Relaxed point defects in NaYOsH6 (F-43m)

Each is one defect in a periodic cell, named by the atoms that it adds and removes. Nearby atoms may have rearranged, and its site needn't be the most stable one. Unless it was free, the lattice is the bulk crystal's, which may come from another functional.

Ca in place of one Na atom (CaH120Na19Os20Y20, charge +1), loosely relaxed in r2SCAN:
180
Lattice="-3.5145 7.029 10.5435 10.5435 7.029 3.5145 -10.5435 7.029 -3.5145" pbc="T T T"
H -5.259 3.556 -1.754
H -6.975 5.274 -1.756
H -5.262 6.982 -1.754
H -8.787 7.053 -1.757
Os -8.805 8.767 -1.774
H -7.094 8.773 -1.763
H -8.796 8.778 -0.063
Ca 0 0.001 0
H -1.76 1.754 -0.027
Na -3.515 3.514 0.008
Y 0 3.586 0.001
H -5.267 5.268 -0.047
H -1.762 5.28 0.043
Na -7.024 7.022 0.002
Y -3.515 7.031 0.001
Na 0 7.03 0
H -5.277 8.789 0.039
H -1.763 8.78 -0.045
Y -7.031 10.546 0.009
Na -3.52 10.542 -0.011
Y 0 10.473 0.001
H -1.758 12.3 0.024
H -1.748 10.61 1.749
Os -1.74 12.32 1.737
H 0.024 1.762 1.757
H 1.744 3.449 1.752
H -1.755 3.562 1.76
H 5.267 3.556 1.756
H -3.47 5.278 1.757
Os -1.759 5.276 1.756
H -0.045 5.275 1.764
H 3.549 5.269 1.757
Os 5.261 5.268 1.758
H -1.764 6.987 1.757
H 5.253 6.982 1.756
H -5.27 7.08 1.753
H 1.76 7.071 1.76
H -6.988 8.793 1.754
Os -5.275 8.793 1.751
H -3.562 8.791 1.751
H 0.043 8.784 1.763
Os 1.757 8.783 1.758
H 3.468 8.78 1.762
H -5.277 10.506 1.754
H 1.754 10.497 1.759
H -8.786 10.582 1.759
H -7.08 12.292 1.76
H -3.451 12.315 1.75
H -0.026 12.297 1.75
H -1.754 14.034 1.753
H -1.749 12.311 3.449
Na -0.01 3.517 3.52
H -1.761 5.275 3.468
H 5.256 5.265 3.472
Y -7.029 7.036 3.516
Na -3.518 7.036 3.49
Y -0.001 7.028 3.516
Na 3.49 7.023 3.518
Y 6.955 7.028 3.514
H -5.274 8.792 3.464
H -1.756 8.794 3.549
H 1.756 8.785 3.47
Y -10.535 10.541 3.517
Na -7.029 10.544 3.514
Y -3.522 10.541 3.514
Na 0.008 10.545 3.514
Y 3.512 10.543 3.516
H -8.791 12.299 3.473
Y -7.029 14.052 3.516
Na -3.516 14.066 3.519
H 1.75 5.264 3.562
H -8.784 8.792 3.566
H 5.26 8.788 3.558
H -5.267 12.299 3.557
H 1.758 12.302 3.565
Y -0.001 14.06 3.589
H -1.758 15.819 3.569
H -3.558 5.266 5.261
H 0.038 5.275 5.278
Os 1.752 5.266 5.274
H -5.281 6.988 5.261
H 1.747 6.979 5.275
H -1.75 7.077 5.259
H 5.264 7.071 5.277
H -7.071 8.785 5.277
H -3.472 8.798 5.257
Os -1.758 8.791 5.26
H -0.047 8.787 5.268
H 3.553 8.79 5.275
Os 5.264 8.784 5.272
H 6.979 8.781 5.274
H -8.79 10.506 5.277
H -1.759 10.503 5.264
H 5.264 10.496 5.274
H -5.263 10.582 5.272
H 1.763 10.592 5.276
Os -12.317 12.321 5.289
H -10.606 12.306 5.282
H -6.978 12.3 5.271
Os -5.266 12.295 5.268
H -3.553 12.295 5.268
H 0.043 12.304 5.285
Os 1.757 12.304 5.279
H 3.469 12.297 5.276
H -5.271 14.008 5.27
H 1.757 14.017 5.285
H -8.77 14.1 5.269
H -1.755 14.106 5.287
H -3.468 15.824 5.277
Os -1.756 15.82 5.282
H -0.043 15.818 5.288
H -1.765 17.531 5.281
Y -3.513 7.031 6.956
Na 0.002 7.037 7.024
H -1.757 8.79 6.975
H 5.269 8.787 6.984
Y -7.027 10.546 7.022
Na -3.504 10.546 7.023
Y 0 10.544 7.033
Na 3.514 10.545 7.029
Y 7.028 10.544 7.029
H -5.264 12.293 6.982
H 1.759 12.302 6.991
Y -10.469 14.057 7.031
Na -7.005 14.052 7.025
Y -3.514 14.056 7.03
H -8.774 15.817 6.986
H -1.758 15.823 6.995
Na -3.523 17.574 7.029
H -1.764 5.281 7.094
H -5.262 8.779 7.092
H 1.76 8.787 7.076
H -8.771 12.294 7.072
H -1.754 12.304 7.076
H 5.27 12.303 7.068
Na 0.003 14.065 7.053
H -5.27 15.814 7.074
H -1.763 7.006 8.786
Os -5.254 8.768 8.801
H -3.539 8.783 8.789
H 0.05 8.79 8.786
Os 1.764 8.784 8.786
H 3.476 8.781 8.786
H -5.268 10.478 8.794
H 1.756 10.496 8.786
H -1.752 10.591 8.786
H 5.275 10.592 8.784
Os -8.776 12.297 8.785
H -7.064 12.29 8.788
H -3.47 12.313 8.782
Os -1.756 12.305 8.786
H -0.045 12.298 8.789
H 3.56 12.306 8.785
Os 5.272 12.304 8.779
H -1.76 14.016 8.788
H -5.266 14.1 8.786
H 1.764 14.109 8.792
H -6.983 15.818 8.783
Os -5.272 15.812 8.784
H -3.558 15.804 8.783
H 0.047 15.828 8.795
Os 1.76 15.822 8.791
H -5.278 17.526 8.785
H -1.759 17.639 8.797
H -3.488 19.337 8.789
Na -0.001 10.543 10.535
Y 3.517 10.544 10.544
H -1.753 12.309 10.501
H 5.27 12.302 10.494
Y 0 14.061 10.545
Na 3.509 14.051 10.541
H 1.762 15.817 10.505
H -1.758 19.333 10.519
H -1.759 8.783 10.57
H 1.752 12.297 10.591
H -1.752 15.809 10.589
Na 0.006 17.571 10.554
H 3.46 12.294 12.301
H 5.279 14.082 12.299
H 3.579 15.81 12.308
